Relaxed structures: amorphous As47Se31Te17S5

A learned potential made each cell by melting and quenching, and DFT then relaxed it at 0 K.

A cell of the glass, with its volume free (As46S5Se30Te17), relaxed in r2SCAN+rVV10:
98
Lattice="14.1985 0 0 0 14.1985 0 0 0 14.1985" pbc="T T T"
Te 13.059 7.564 0.197
Te 1.555 10.582 0.179
As 6.006 3.607 0.329
As 13.078 10.242 0.301
As 6.895 7.467 0.365
As 9.785 10.096 0.359
Se 9.348 7.762 0.586
Se 2.252 1.734 0.706
As 13.279 3.844 1.64
As 2.039 8.376 1.594
Se 4.605 12.772 1.571
As 0.706 0.189 1.795
Se 6.703 5.489 1.812
Te 1.421 4.794 2.345
Se 4.186 9.128 2.486
As 11.187 1.127 2.561
As 9.331 10.96 2.707
Se 9.947 4.552 2.977
As 7.519 0.59 3.097
As 13.496 1.837 3.061
As 3.468 11.324 3.178
Se 13.786 11.828 3.2
As 12.226 5.301 3.345
Se 7.569 9.501 3.566
As 5.168 13.991 3.6
As 4.653 2.968 3.774
Te 4.462 5.676 3.84
Se 11.039 9.623 3.803
As 11.128 13.241 3.913
Se 7.06 2.807 4.05
As 9.307 7.934 4.134
As 10.294 2.619 4.379
Se 2.041 0.109 4.725
Se 5.267 11.871 4.774
Se 0.79 8.815 5.033
Te 8.735 13.664 5.106
As 0.166 12.722 5.226
As 12.286 3.802 5.366
As 1.81 2.332 5.699
Se 2.492 5.481 5.712
As 12.443 0.027 5.79
As 4.282 2.182 6.124
As 2.159 10.507 6.13
Se 10.643 5.325 6.433
Se 6.757 7.594 6.621
As 9.162 8.023 6.64
S 3.671 8.901 6.691
As 1.865 7.507 6.827
As 13.06 10.695 6.948
Te 8.563 10.603 7.24
Te 5.089 4.365 7.371
Se 8.734 2.393 7.633
Se 11.906 12.751 7.639
Se 1.067 2.004 7.983
Se 6.665 13.556 8.141
Se 13.711 5.002 8.154
Se 3.475 13.173 8.213
As 1.142 13.827 8.181
Se 0.892 10.5 8.258
As 6.576 9.194 8.422
Se 11.849 9.222 8.529
As 8.859 0.245 8.7
As 11.478 5.731 8.658
Te 6.964 3.489 9.151
As 10.256 10.789 9.33
As 4.91 0.6 9.384
S 7.866 7.98 9.826
Se 10.526 3.846 9.927
Te 3.819 7.192 10.146
Te 12.857 1.292 10.377
Te 2.703 4.712 10.433
As 0.096 5.089 10.52
As 0.66 13.813 10.631
Se 0.222 7.47 10.72
Te 3.986 11.623 10.905
Se 8.725 1.013 10.991
As 9.214 9.294 11.047
Se 2.321 1.255 11.24
As 5.76 13.5 11.38
S 7.934 11.117 11.468
As 12.329 7.841 11.865
Te 12.74 10.484 11.877
As 10.226 13.537 11.981
Te 11.294 4.603 12.268
As 2.748 8.526 12.28
As 7.447 6.142 12.524
S 5.706 4.759 12.602
As 11.86 1.033 12.846
Te 4.807 9.985 13.031
S 5.088 0.605 13.156
As 2.899 0.046 13.277
As 7.773 11.307 13.732
Te 2.117 4.839 13.793
As 9.202 4.884 13.847
Se 8.168 2.73 13.988
Te 13.408 13.45 13.957
Se 9.091 13.334 14.095
As 3.455 7.066 14.155

A cell of the glass, with its volume free (As48S5Se32Te17), relaxed in r2SCAN+rVV10:
102
Lattice="14.5251 0 0 0 14.5251 0 0 0 14.5251" pbc="T T T"
Se 6.989 6.265 0.135
As 2.85 0.914 0.179
Te 3.547 6.991 0.425
Se 6.717 10.115 0.389
Te 13.203 3.852 0.548
As 12.886 13.301 0.598
As 12.011 7.747 0.725
As 7.383 1.934 0.939
Se 9.669 2.711 1.04
As 2.493 4.666 1.261
Te 14.045 6.216 1.711
Se 9.967 11.086 1.79
Se 7.401 14.241 1.843
Se 13.796 10.316 1.925
S 3.504 10.319 2.108
As 5.02 11.996 2.198
As 8.71 8.232 2.322
As 7.356 6.146 2.512
Se 10.808 7.095 2.646
As 12.048 11.941 2.585
S 0.683 1.85 2.667
As 12.958 2.367 2.671
As 1.294 12.424 2.864
Se 4.056 4.047 3.005
Se 5.581 7.698 3.164
Te 3.555 13.941 3.268
As 10.089 2.676 3.411
As 10.24 0.223 3.865
As 2.451 10.564 4.138
As 7.766 0.139 4.234
Se 1.159 8.631 4.203
Te 6.498 11.425 4.331
Te 7.652 2.766 4.45
As 13.798 4.007 4.353
As 3.519 5.838 4.522
Se 14.313 13.374 4.516
As 0.963 0.957 4.728
Se 12.056 5.414 5.245
Se 8.669 8.03 5.291
As 6.215 8.014 5.484
Se 13.7 2.118 5.945
Te 10.741 11.434 5.882
Se 1.926 4.703 6.134
As 10.653 0.852 6.229
Te 5.512 5.55 6.203
As 4.666 11.341 6.224
As 3.208 13.445 6.243
Te 4.8 1.046 6.328
Te 0.073 8.238 7.033
As 11.997 13.395 7.031
As 11.356 4.147 7.202
Se 8.62 14.385 7.21
As 9.449 7.219 7.435
Se 9.032 4.844 7.475
As 2.323 6.57 7.541
As 1.18 10.661 7.462
Se 6.112 11.962 8.045
As 10.016 12.497 8.182
Se 7.468 8.044 8.507
S 2.706 13.191 8.515
Se 12.575 5.722 8.579
Te 4.005 2.139 8.69
Te 3.121 9.62 8.902
As 11.73 9.304 9.124
Se 11.326 1.619 9.307
As 8.828 1.148 9.527
Se 1.68 5.366 9.492
As 4.275 11.981 9.615
As 14.008 8.392 9.681
As 0.256 10.761 9.804
Se 5.581 5.241 9.941
Te 5.847 0.462 9.996
Se 12.39 11.467 9.986
As 7.43 6.701 10.504
As 11.476 5.199 10.636
S 8.977 13.861 10.733
S 10.463 8.438 10.822
As 2.516 6.941 11.123
Te 7.378 10.916 11.151
Te 5.95 8.605 11.645
As 11.438 1.78 11.675
Se 12.988 3.643 11.655
As 12.096 7.266 11.877
Se 1.261 13.147 11.879
Te 9.041 2.995 12.065
As 4.382 5.523 12.075
Se 2.971 3.551 12.171
As 5.792 1.535 12.39
Se 0.706 6.481 12.648
Te 0.838 0.911 12.932
Se 2.446 9.871 12.893
As 8.014 0.864 13.243
As 7.716 11.849 13.617
Se 4.643 14.286 13.577
Se 10.828 6.307 13.717
Se 10.933 13.53 13.818
As 10.16 11.238 13.911
As 1.582 11.888 13.947
As 13.727 11.15 14.161
As 3.906 3.168 14.335
As 1.287 8.175 14.28
As 8.294 8.271 14.353

A cell of the glass, with its volume free (As46S5Se30Te17), relaxed in r2SCAN+rVV10:
98
Lattice="14.3709 0 0 0 14.3709 0 0 0 14.3709" pbc="T T T"
As 12.882 3.006 0.002
As 3.105 10.375 0.089
Se 6.429 13.398 0.22
As 7.099 3.086 0.321
Te 9.496 11.204 0.443
Se 4.719 3.197 0.776
Se 12.313 13.353 1.27
As 0.901 7.66 1.434
As 8.708 8.982 1.53
As 3.203 12.416 1.6
As 13.081 4.557 1.906
Te 7.132 5.975 1.855
S 1.01 11.935 1.925
As 4.582 5.303 2.004
Se 2.969 8.914 1.976
As 7.966 12.783 2.004
As 0.141 14.007 2.015
Te 10.485 4.549 2.061
As 12.463 9.804 2.183
As 7.422 2.03 2.535
Se 10.744 8.136 2.567
Te 10.051 1.827 2.773
Te 6.129 11.071 2.847
As 11.356 11.957 3.047
Se 1.55 3.103 3.25
As 13.526 2.774 3.568
As 7.577 4.172 3.815
Se 13.58 9.056 4.152
Se 2.118 6.307 4.36
Te 3.742 0.906 4.489
Te 5.04 4.519 4.51
Se 5.999 8.21 4.535
S 12.828 12.43 4.736
Te 6.136 14.163 5.091
As 1.563 4.216 5.423
As 6.611 10.367 5.383
As 2.826 11.194 5.403
Se 13.476 4.152 5.537
Te 9.944 10.294 5.489
S 9.048 6.509 5.64
Te 9.841 0.249 5.699
Te 1.857 13.649 5.716
As 12.553 10.502 5.845
As 2.89 8.01 5.971
As 8.022 2.122 6.231
As 6.754 6.785 6.38
Se 4.819 11.186 6.78
As 9.782 8.081 7.025
As 0.664 8.209 7.143
As 8.441 13.007 7.35
S 4.167 7.129 7.513
Te 1.236 10.775 7.488
As 6.766 0.477 7.615
Se 8.929 3.64 7.962
Se 7.563 8.464 7.957
Se 4.514 2.794 8.068
As 0.603 2.382 8.41
As 2.122 5.308 8.642
Se 11.53 11.916 8.573
Se 12.719 1.543 8.702
As 5.451 4.762 9.149
As 9.904 13.597 9.244
As 1.728 7.648 9.296
S 0.197 4.375 9.425
As 1.959 13.486 9.405
Se 4.356 13.836 9.621
As 8.286 2.187 9.713
As 13.396 12.871 9.781
As 3.997 1.783 10.244
Se 10.535 5.924 10.162
Se 6.956 10.963 10.279
As 1.535 1.318 10.443
Se 3.504 10.525 10.51
Se 3.56 5.064 10.619
Se 14.178 7.332 10.758
Se 14.204 10.84 10.785
As 9.716 8.141 10.855
As 12.707 1.685 11.106
Te 6.889 3.817 11.205
As 10.265 2.424 11.325
Te 8.817 12.409 11.313
As 1.861 12.025 11.456
Se 12.232 13.777 11.717
As 5.245 11.571 11.855
Se 7.803 7.663 12.228
As 10.334 4.765 12.251
As 1.423 7.891 12.437
Se 12.702 4.824 12.779
Se 11.091 8.567 12.799
As 7.041 1.014 13.314
Te 9.67 1.22 13.6
Te 5.552 9.723 13.782
As 0.718 0.063 13.977
Se 14.309 8.951 14.031
Se 0.87 2.507 14.12
Te 1.729 5.81 14.083
As 9.398 7.382 14.079
Se 3.08 14.238 14.323

A cell of the glass, with its volume free (As48S5Se32Te17), relaxed in r2SCAN+rVV10:
102
Lattice="14.5918 0 0 0 14.5918 0 0 0 14.5918" pbc="T T T"
As 3.914 5.728 0.114
Se 0.967 3.303 0.212
As 10.39 3.941 0.305
S 8.029 9.944 0.278
Te 10.992 11.559 0.33
Se 5.179 3.702 0.497
As 1.403 9.242 0.537
As 4.95 9.256 0.508
Se 5.892 7.02 0.559
Se 0.296 7.091 0.634
As 12.284 14.484 0.584
Se 0.369 12.255 0.832
As 0.126 0.001 1.109
Te 10.481 7.502 1.139
Se 8.51 13.674 1.986
As 12.781 5.249 2.328
Te 14.279 3.054 2.427
Se 2.931 5.513 2.364
S 7.799 2.519 2.495
As 9.628 1.145 2.581
As 4.447 3.695 2.815
Te 2.757 8.679 3.096
Te 12.137 9.625 3.114
As 2.974 12.575 3.178
Te 1.709 0.305 3.328
Se 6.37 11.202 3.39
As 5.605 0.355 3.688
Se 11.098 4.315 3.785
Se 6.116 5.091 3.875
As 10.103 11.055 4.011
As 13.988 6.609 4.059
As 7.422 13.263 4.092
Te 1.372 10.801 4.184
As 10.018 6.433 4.329
As 7.673 3.393 4.558
As 11.84 14.124 4.622
Se 9.936 0.974 4.968
As 12.068 7.801 5.033
Te 3.848 13.874 5.329
Se 6.005 8.051 5.374
Se 9.113 9.401 5.428
As 0.017 4.734 5.545
Se 6.273 1.67 5.584
As 6.821 10.305 5.607
Se 11.045 12.254 5.902
Se 3.318 5.87 6.053
As 3.654 8.28 6.065
Se 0.266 13.282 6.212
As 13.353 0.58 6.298
Se 9.395 5.813 6.641
As 12.632 3.838 6.752
Se 0.551 8.271 6.81
As 1.207 6.015 7.307
As 11.618 6.006 7.474
As 14.017 11.619 7.777
As 6.262 4.014 8.015
Te 1.384 2.334 8.108
Se 7.334 13.051 8.121
As 11.941 0.094 8.302
Te 8.358 2.393 8.374
S 1.571 11.227 8.418
Se 3.858 8.606 8.568
S 4.688 2.52 8.71
Te 7.258 9.117 8.747
As 13.834 3.6 8.918
As 1.544 9.017 8.941
As 10.828 9.147 8.966
As 10.391 11.636 9.289
As 3.064 3.886 9.5
As 13.673 13.391 9.491
As 7.051 0.402 9.567
Se 12.351 1.953 9.807
Se 11.161 5.614 9.801
As 13.355 6.757 9.85
As 6.673 11.456 9.872
Te 6.553 5.603 10.105
Te 3.624 13.964 10.243
Se 12.742 9.039 10.446
As 9.042 8.718 10.622
Se 12.103 12.217 10.881
As 8.839 11.172 11.185
Te 8.957 14.559 11.297
As 9.388 2.619 11.598
As 4.488 1.292 11.838
Se 2.94 3.185 11.816
Se 14.48 6.112 11.846
Te 2.154 12.321 11.84
Te 7.062 3.787 12.093
Se 11.055 5.029 12.883
Se 0.037 9.717 12.959
As 6.472 9.989 13.222
Se 5.952 12.368 13.286
As 13.424 7.702 13.373
Se 12.601 1.555 13.526
As 0.478 1.308 13.558
S 3.191 8.932 13.731
As 13.146 12.481 13.795
As 9.981 9.334 13.891
Se 9.203 2.025 13.967
As 3.657 12.467 13.999
As 9.121 5.903 14.062
Te 3.761 0.474 14.267

A cell of the glass, with its volume free (As46S5Se30Te17), relaxed in r2SCAN+rVV10:
98
Lattice="14.2012 0 0 0 14.2012 0 0 0 14.2012" pbc="T T T"
As 9.086 12.587 0.059
As 0.116 0.805 0.609
Te 5.754 2.939 0.641
Te 3.257 4.125 0.554
Se 2.19 8.159 0.673
Se 4.811 13.51 0.652
Se 13.522 4.749 0.915
Te 10.906 5.095 0.876
As 9.432 0.631 1.101
Te 0.013 12.426 1.081
As 10.865 11.489 1.49
As 5.929 7.76 1.796
As 12.554 7.868 1.886
As 7.447 11.904 1.859
As 3.559 6.907 2.238
Se 1.71 1.384 2.387
As 5.507 0.737 2.48
Te 11.426 13.857 2.607
As 14.184 6.184 2.736
Te 3.428 11.253 2.779
As 7.865 14.141 2.92
Se 9.189 10.584 2.995
Se 6.989 6.039 3.201
Se 13.149 9.791 3.25
Te 11.989 3.174 3.344
As 10.921 7.1 3.623
As 1.312 13.655 3.816
Te 3.061 8.836 4.058
As 4.557 3.637 4.378
Te 5.139 12.68 4.47
As 12.583 5.485 4.588
As 5.233 5.946 4.785
Te 10.121 1.94 5.042
As 11.688 9.053 5.014
Se 6.299 2.41 5.49
Te 3.078 0.213 5.594
Se 2.566 3.876 5.749
As 8.419 12.08 5.662
Te 14.121 0.786 5.781
Te 1.051 11.135 5.975
Se 10.743 12.146 6.253
As 9.707 4.015 6.53
Te 13.529 8.013 6.61
Se 7.653 9.908 6.603
S 9.837 7.105 6.747
As 6.524 6.001 6.849
As 2.691 6.103 6.785
As 7.306 3.695 7.253
As 3.166 10.48 7.426
As 13.965 12.91 7.437
As 9.735 9.253 7.541
Se 7.892 13.704 7.501
As 11.738 6.446 7.754
As 10.219 13.68 8.082
S 1.222 5.533 8.39
As 4.574 5.888 8.399
As 3.553 12.836 8.353
As 12.636 3.013 8.632
Se 10.222 3.157 8.769
As 4.379 3.459 8.818
As 1.823 3.376 8.89
Se 1.786 9.263 8.962
Se 1.383 13.468 9.119
Se 5.332 9.305 9.616
Se 12.957 0.923 9.728
Se 11.54 7.815 9.838
As 9.331 8.682 9.93
Se 9.834 12.225 10.049
Te 7.957 6.416 10.213
As 6.158 11.453 10.419
As 7.243 2.53 10.654
As 13.186 4.346 10.794
Se 3.978 12.374 10.751
As 3.249 9.22 10.933
As 12.066 12.127 11.025
Se 5.117 3.636 11.131
Se 1.271 3.597 11.207
As 11.18 1.37 11.315
As 10.102 5.355 11.306
Se 3.628 6.824 11.492
S 0.789 11.211 11.849
Se 0.109 7.755 11.918
Te 7.172 0.31 12.097
S 12.302 3.052 12.397
As 6.333 8.034 12.449
Se 11.615 10.205 12.424
Te 8.719 3.474 12.592
Se 11.805 13.779 12.822
Se 1.555 0.397 12.851
As 6.456 11.188 12.932
Se 8.236 9.597 13.014
As 1.874 6.498 13.131
As 4.855 1.07 13.15
Se 10.521 6.814 13.202
As 13.909 9.763 13.199
S 4.904 9.631 13.451
As 2.001 12.32 13.456
Se 6.574 6.378 14.172

A cell of the glass, with its volume free (As48S5Se32Te17), relaxed in r2SCAN+rVV10:
102
Lattice="14.372 0 0 0 14.372 0 0 0 14.372" pbc="T T T"
Te 8.684 2.179 0.16
Se 3.425 11.2 0.322
As 10.028 12.917 0.412
As 2.234 0.183 0.548
As 3.865 2.021 0.546
As 5.853 11.34 0.524
Te 9.103 5.729 0.569
As 5.227 4.91 0.684
Se 6.464 13.547 1.305
Se 13.519 13.495 1.461
As 12.004 3.881 1.623
Se 2.189 3.338 1.769
As 10.366 7.624 1.84
Te 13.634 5.839 1.965
As 11.76 0.636 2.113
As 3.427 5.338 2.37
Se 6.537 8.424 2.391
As 7.394 2.672 2.456
As 6.933 5.099 2.473
Se 11.859 10.327 2.61
As 10.002 11.866 2.662
As 5.42 10.54 2.855
Te 2.882 13.5 2.932
Se 13.21 2.319 2.992
As 10.383 4.83 3.361
As 8.683 8.756 3.368
Se 1.058 10.267 3.398
Se 9.234 2.802 4.004
As 13.542 11.417 4.128
Te 10.726 13.839 4.227
As 4.485 0.697 4.35
Te 4.991 4.47 4.329
Te 7.129 11.951 4.274
As 13.277 6.268 4.595
S 0.803 5.072 4.822
Te 8.396 6.647 4.932
S 11.764 4.69 5.18
Se 14.165 0 5.441
As 0.701 8.714 5.629
Te 5.182 13.006 5.88
As 2.918 1.62 6.088
Se 13.245 10.142 6.202
As 12.917 1.773 6.517
As 1.808 13.787 6.577
Se 3.748 8.066 6.663
Te 10.133 7.8 6.838
As 2.446 10.111 6.778
As 1.346 5.308 7.026
Te 6.153 8.795 6.99
Se 8.441 0.818 7.443
Se 14.361 7.16 7.658
Se 7.998 4.897 7.757
Te 11.343 12.795 7.758
Se 4.548 1.361 7.853
Se 8.133 11.532 7.989
Te 0.053 3.207 8.124
As 10.176 2.235 8.273
As 12.166 0.729 8.671
Se 4.603 4.805 8.85
As 5.861 11.549 8.929
Se 1.183 13.987 8.876
As 9.374 6.406 9.013
Se 1.553 10.095 9.032
Se 11.609 9.298 9.15
As 8.632 13.542 9.235
As 3.321 2.773 9.402
Se 11.446 5.106 9.377
As 6.718 3.731 9.502
As 6.673 7.996 9.477
As 2.584 12.178 9.786
As 12.366 11.504 9.854
Se 6.306 13.596 10.128
As 4.313 7.696 10.262
As 9.624 9.763 10.521
Se 9.356 2.28 10.568
Te 1.396 5.835 10.628
As 6.626 10.115 10.789
As 13.506 7.273 10.854
S 4.393 1.989 11.271
Se 7.147 5.07 11.449
S 10.635 11.611 11.36
Se 12.975 3.148 11.511
As 10.719 4.104 11.461
As 4.831 5.768 11.804
Se 4.499 9.571 11.806
Se 14.109 9.374 11.88
Se 1.493 12.29 11.932
Se 1.208 1.41 12.161
Te 9.507 7.78 12.399
S 12.292 14.305 12.503
As 2.97 3.019 12.764
As 12.968 6.328 13.133
As 0.884 5.285 13.163
As 3.416 13.048 13.2
As 13.455 1.681 13.385
Te 6.727 0.549 13.486
Se 5.381 6.982 13.859
As 12.386 12.507 13.956
As 13.847 8.461 14.123
Se 8.955 10.85 14.15
As 10.739 9.21 14.247
Te 1.928 7.467 14.274
